Relaxed structures: P6/mmm VB2(10-11) on Fm-3m Li3Sb(111)

6 cells of VB2(10-11) on 4 of Li3Sb(111), with [10-1-2] along [11-2]; the film is strained by +3.0% and +0.7% in the plane and −0.4% along its normal. The learned potential PET-MAD placed the film on the substrate, for up to three pairs of terminations. DFT then relaxed up to 6 Å on each side of the interface, with the rest of the substrate held and the rest of the film rigid, and the same atoms of each slab alone.

The interface (72 B, 72 Li, 24 Sb and 36 V atoms), relaxed in r2SCAN+rVV10:
204
Lattice="-6.9215 -3.9962 0 4.6144 -7.9923 0 0 0 48" pbc="T T F"
Li 2.293 -4.01 7.251
Li -0.014 -0.013 7.251
Li -2.163 -6.582 7.675
Li -4.47 -2.586 7.675
Li 2.133 -6.767 7.783
Li -0.175 -2.771 7.783
Sb -2.381 -9.37 8.403
Sb -4.688 -5.374 8.403
Sb 0.051 -5.304 8.662
Sb -2.256 -1.308 8.662
Li -0.039 -8.023 9.287
Li -2.347 -4.027 9.287
Li -4.604 -7.988 9.689
Li -6.911 -3.992 9.689
Li 2.213 -6.719 10.49
Li -2.199 -6.615 10.541
Li -0.094 -2.723 10.49
Li -4.506 -2.619 10.541
Li -2.319 -9.338 11.351
Li -4.626 -5.342 11.351
Li 0.023 -5.318 11.451
Li -2.284 -1.322 11.451
Sb 0 -7.992 12.358
Sb -2.307 -3.996 12.358
Sb 2.307 -3.996 12.358
Sb 0 0 12.358
Li -2.307 -6.66 13.3
Li 2.307 -6.66 13.3
Li -4.614 -2.664 13.3
Li 0 -2.664 13.3
Li -2.307 -9.324 14.242
Li -4.614 -5.328 14.242
Li 0 -5.328 14.242
Li -2.307 -1.332 14.242
Li 0 -7.992 15.183
Li -2.307 -3.996 15.183
Li 2.307 -3.996 15.183
Li 0 0 15.183
Sb -2.307 -6.66 16.125
Sb 2.307 -6.66 16.125
Sb -4.614 -2.664 16.125
Sb 0 -2.664 16.125
Li -2.307 -9.324 17.067
Li -4.614 -5.328 17.067
Li 0 -5.328 17.067
Li -2.307 -1.332 17.067
Li 0 -7.992 18.009
Li -2.307 -3.996 18.009
Li 2.307 -3.996 18.009
Li 0 0 18.009
Li -2.307 -6.66 18.951
Li 2.307 -6.66 18.951
Li -4.614 -2.664 18.951
Li 0 -2.664 18.951
Sb -2.307 -9.324 19.893
Sb -4.614 -5.328 19.893
Sb 0 -5.328 19.893
Sb -2.307 -1.332 19.893
Li 0 -7.992 20.835
Li -2.307 -3.996 20.835
Li 2.307 -3.996 20.835
Li 0 0 20.835
Li -2.307 -6.66 21.777
Li 2.307 -6.66 21.777
Li -4.614 -2.664 21.777
Li 0 -2.664 21.777
Li -2.307 -9.324 22.719
Li -4.614 -5.328 22.719
Li 0 -5.328 22.719
Li -2.307 -1.332 22.719
Sb -4.573 -7.979 23.556
Sb -2.333 -3.962 23.613
Sb -0.009 -8.043 23.654
Sb 4.588 -7.994 23.743
Li -2.275 -6.601 24.539
Li 2.19 -6.593 24.549
Li 0.028 -2.776 24.53
Li -4.627 -2.695 24.609
Li -2.167 -1.256 25.489
Li -2.426 -9.307 25.559
Li -4.711 -5.412 25.831
Li 2.246 -4.045 26.22
Li -0.108 -5.395 26.258
Li -2.423 -3.936 26.341
Li -0.019 -8.158 26.431
Li 4.547 -7.969 26.656
Sb -2.404 -6.715 27.324
Sb -0.035 -2.747 27.337
Sb 2.226 -6.61 27.383
Sb -4.605 -2.706 27.705
Li 2.215 -9.329 28.444
Li -2.418 -9.742 28.509
Li -4.581 -7.83 28.673
Li -0.084 -7.021 28.721
Li -5.478 -5.025 28.676
Li -1.722 -4.413 28.706
B -1.352 -11.322 30.343
B -2.861 -8.632 30.387
B 1.369 -7.974 30.38
B -4.395 -5.977 30.379
B -0.165 -5.307 30.359
B -1.703 -2.643 30.383
V -0.604 -9.152 30.725
V -2.182 -6.476 30.679
V 2.07 -5.826 30.695
V -3.719 -3.766 30.711
V 0.5 -3.119 30.696
B -2.599 -10.267 30.808
B 1.645 -9.59 30.811
V 3.61 -8.452 30.775
B -4.146 -7.604 30.838
B -5.676 -4.933 30.848
B -1.446 -4.27 30.845
B 0.096 -6.934 30.853
B 0.663 -10.159 32.237
B -0.882 -7.5 32.229
B 3.357 -6.825 32.239
B -2.423 -4.834 32.226
B 1.804 -4.171 32.225
B 0.278 -1.5 32.245
V -1.303 -11.295 32.612
V -2.842 -8.629 32.593
V 1.38 -7.959 32.611
V -4.38 -5.966 32.591
V -0.154 -5.301 32.584
V -1.689 -2.643 32.608
B -0.595 -9.112 32.899
B 3.635 -8.44 32.911
B -2.138 -6.447 32.889
B 2.095 -5.779 32.893
B -3.674 -3.779 32.897
B 0.555 -3.117 32.895
B -1.58 -9.677 34.203
B 2.648 -9.011 34.206
B -3.12 -7.014 34.2
B 1.109 -6.347 34.201
B -4.657 -4.349 34.202
B -0.429 -3.686 34.201
V 0.682 -10.147 34.535
V -0.859 -7.483 34.536
V 3.372 -6.816 34.538
V -2.395 -4.822 34.535
V 1.832 -4.155 34.531
V 0.297 -1.492 34.54
B -1.296 -11.289 34.847
B -2.834 -8.625 34.847
B 1.396 -7.959 34.847
B -4.372 -5.961 34.847
B -0.142 -5.295 34.847
B -1.68 -2.631 34.847
B -2.28 -11.857 36.153
B -3.818 -9.193 36.153
B 0.412 -8.527 36.153
B -5.356 -6.528 36.153
B -1.127 -5.862 36.153
B -2.665 -3.198 36.153
V -1.562 -9.666 36.475
V 2.668 -9 36.475
V -3.1 -7.002 36.475
V 1.13 -6.336 36.475
V -4.638 -4.338 36.475
V -0.408 -3.672 36.475
B 0.706 -10.133 36.793
B -0.832 -7.468 36.793
B 3.398 -6.802 36.793
B -2.37 -4.804 36.793
B 1.86 -4.138 36.793
B 0.322 -1.474 36.793
B -0.271 -10.697 38.103
B -1.809 -8.032 38.103
B 2.421 -7.366 38.103
B -3.347 -5.368 38.103
B 0.883 -4.702 38.103
B -0.655 -2.038 38.103
V -2.245 -11.836 38.387
V -3.783 -9.172 38.387
V 0.447 -8.506 38.387
V -5.321 -6.508 38.387
V -1.091 -5.842 38.387
V -2.629 -3.178 38.387
B -1.524 -9.644 38.76
B 2.706 -8.978 38.76
B -3.062 -6.98 38.76
B 1.168 -6.314 38.76
B -4.6 -4.316 38.76
B -0.37 -3.65 38.76
V -0.196 -10.653 40.252
B -2.459 -10.184 40.253
B 1.771 -9.518 40.253
V -1.734 -7.989 40.252
B -3.997 -7.52 40.253
V 2.496 -7.323 40.252
B 0.232 -6.854 40.253
V -3.272 -5.325 40.252
B -5.535 -4.856 40.253
V 0.958 -4.659 40.252
B -1.306 -4.189 40.253
V -0.58 -1.995 40.252
B -2.234 -11.832 40.652
B -3.773 -9.167 40.652
B 0.457 -8.501 40.652
B -5.311 -6.503 40.652
B -1.081 -5.837 40.652
B -2.619 -3.173 40.652

The slab of Fm-3m Li3Sb(111) alone (72 Li and 24 Sb atoms), relaxed in r2SCAN+rVV10:
96
Lattice="-6.9215 -3.9962 0 4.6144 -7.9923 0 0 0 34.56" pbc="T T F"
Li 2.293 -4.01 6.521
Li -0.014 -0.013 6.521
Li -2.163 -6.582 6.946
Li -4.47 -2.586 6.946
Li 2.133 -6.767 7.054
Li -0.175 -2.771 7.054
Sb -2.381 -9.37 7.673
Sb -4.688 -5.374 7.673
Sb 0.051 -5.304 7.933
Sb -2.256 -1.308 7.933
Li -0.039 -8.023 8.558
Li -2.347 -4.027 8.558
Li -4.604 -7.988 8.959
Li -6.911 -3.992 8.959
Li 2.213 -6.719 9.761
Li -2.199 -6.615 9.812
Li -0.094 -2.723 9.761
Li -4.506 -2.619 9.812
Li -2.319 -9.338 10.622
Li -4.626 -5.342 10.622
Li 0.023 -5.318 10.721
Li -2.284 -1.322 10.721
Sb 0 -7.992 11.628
Sb -2.307 -3.996 11.628
Sb 2.307 -3.996 11.628
Sb 0 0 11.628
Li -2.307 -6.66 12.57
Li 2.307 -6.66 12.57
Li -4.614 -2.664 12.57
Li 0 -2.664 12.57
Li -2.307 -9.324 13.512
Li -4.614 -5.328 13.512
Li 0 -5.328 13.512
Li -2.307 -1.332 13.512
Li 0 -7.992 14.454
Li -2.307 -3.996 14.454
Li 2.307 -3.996 14.454
Li 0 0 14.454
Sb -2.307 -6.66 15.396
Sb 2.307 -6.66 15.396
Sb -4.614 -2.664 15.396
Sb 0 -2.664 15.396
Li -2.307 -9.324 16.338
Li -4.614 -5.328 16.338
Li 0 -5.328 16.338
Li -2.307 -1.332 16.338
Li 0 -7.992 17.28
Li -2.307 -3.996 17.28
Li 2.307 -3.996 17.28
Li 0 0 17.28
Li -2.307 -6.66 18.222
Li 2.307 -6.66 18.222
Li -4.614 -2.664 18.222
Li 0 -2.664 18.222
Sb -2.307 -9.324 19.164
Sb -4.614 -5.328 19.164
Sb 0 -5.328 19.164
Sb -2.307 -1.332 19.164
Li 0 -7.992 20.105
Li -2.307 -3.996 20.105
Li 2.307 -3.996 20.105
Li 0 0 20.105
Li -2.307 -6.66 21.047
Li 2.307 -6.66 21.047
Li -4.614 -2.664 21.047
Li 0 -2.664 21.047
Li -2.307 -9.324 21.989
Li -4.614 -5.328 21.989
Li 0 -5.328 21.989
Li -2.307 -1.332 21.989
Sb -4.548 -7.956 22.883
Sb -0.013 -8.036 22.879
Sb -2.35 -3.987 22.88
Sb -0.019 -0.013 23.024
Li -2.199 -6.6 23.924
Li 2.124 -6.572 23.892
Li -0.01 -2.874 23.892
Li -4.582 -2.646 23.891
Li -4.75 -5.339 24.649
Li -2.386 -9.436 24.652
Li -2.171 -1.265 24.726
Li 0.006 -8.074 25.58
Li -4.575 -7.971 25.582
Li -2.372 -3.962 25.583
Li -6.859 -3.963 25.987
Li -0.033 -5.354 26.105
Sb 2.303 -6.628 26.745
Sb 0.031 -2.692 26.744
Sb -4.459 -2.58 26.845
Sb -2.373 -6.705 26.909
Li -2.26 -9.459 27.536
Li -4.7 -5.229 27.535
Li -2.129 -1.235 27.53
Li 0.036 -7.646 28.071
Li -1.974 -4.152 28.074
Li 2.014 -4.171 28.058

The strained slab of P6/mmm VB2(10-11) alone (72 B and 36 V atoms), relaxed in r2SCAN+rVV10:
108
Lattice="-6.9215 -3.9962 0 4.6144 -7.9923 0 0 0 24" pbc="T T F"
B -1.393 -11.28 6.853
B -2.931 -8.616 6.853
B 1.299 -7.95 6.853
B -4.469 -5.952 6.853
B -0.239 -5.286 6.853
B -1.777 -2.622 6.853
B -2.687 -10.252 7.213
B 1.543 -9.585 7.213
V -0.712 -9.111 7.241
V 3.518 -8.445 7.241
B -4.225 -7.587 7.213
B 0.004 -6.921 7.213
V -2.25 -6.447 7.241
V 1.98 -5.781 7.241
B -5.763 -4.923 7.213
B -1.534 -4.257 7.213
V -3.788 -3.783 7.241
V 0.441 -3.117 7.241
B 0.611 -10.124 8.723
B -0.927 -7.46 8.723
B 3.302 -6.793 8.723
B -2.466 -4.795 8.723
B 1.764 -4.129 8.723
B 0.226 -1.465 8.723
V -1.365 -11.264 9.109
V -2.903 -8.6 9.109
V 1.327 -7.934 9.109
V -4.441 -5.936 9.109
V -0.211 -5.27 9.109
V -1.75 -2.606 9.109
B -0.652 -9.077 9.398
B 3.578 -8.411 9.398
B -2.19 -6.413 9.398
B 2.039 -5.747 9.398
B -3.729 -3.748 9.398
B 0.501 -3.083 9.398
B -1.638 -9.646 10.698
B 2.591 -8.98 10.698
B -3.176 -6.982 10.698
B 1.053 -6.316 10.698
B -4.715 -4.318 10.698
B -0.485 -3.652 10.698
V 0.621 -10.117 11.033
V -0.917 -7.453 11.033
V 3.313 -6.787 11.033
V -2.455 -4.789 11.033
V 1.775 -4.123 11.033
V 0.237 -1.459 11.033
B -1.353 -11.258 11.344
B -2.892 -8.594 11.344
B 1.338 -7.928 11.344
B -4.43 -5.93 11.344
B -0.2 -5.264 11.344
B -1.738 -2.599 11.344
B -2.338 -11.825 12.65
B -3.876 -9.161 12.65
B 0.354 -8.495 12.65
B -5.414 -6.497 12.65
B -1.184 -5.831 12.65
B -2.723 -3.167 12.65
V -1.62 -9.635 12.973
V 2.61 -8.969 12.973
V -3.158 -6.971 12.973
V 1.072 -6.305 12.973
V -4.696 -4.307 12.973
V -0.466 -3.641 12.973
B 0.648 -10.101 13.291
B -0.89 -7.437 13.291
B 3.34 -6.771 13.291
B -2.428 -4.773 13.291
B 1.802 -4.107 13.291
B 0.264 -1.443 13.291
B -0.329 -10.665 14.601
B -1.867 -8.001 14.601
B 2.363 -7.335 14.601
B -3.405 -5.337 14.601
B 0.825 -4.671 14.601
B -0.713 -2.007 14.601
V -2.303 -11.805 14.885
V -3.841 -9.141 14.885
V 0.389 -8.475 14.885
V -5.379 -6.477 14.885
V -1.149 -5.811 14.885
V -2.687 -3.147 14.885
B -1.582 -9.613 15.257
B 2.648 -8.947 15.257
B -3.12 -6.949 15.257
B 1.11 -6.283 15.257
B -4.658 -4.285 15.257
B -0.428 -3.618 15.257
V -0.254 -10.622 16.75
V -1.792 -7.958 16.75
V 2.438 -7.292 16.75
V -3.33 -5.294 16.75
V 0.9 -4.628 16.75
V -0.638 -1.964 16.75
B -2.517 -10.153 16.75
B 1.713 -9.487 16.75
B -4.055 -7.489 16.75
B 0.175 -6.822 16.75
B -5.593 -4.824 16.75
B -1.363 -4.158 16.75
B -2.292 -11.8 17.149
B -3.831 -9.136 17.149
B 0.399 -8.47 17.149
B -5.369 -6.472 17.149
B -1.139 -5.806 17.149
B -2.677 -3.142 17.149
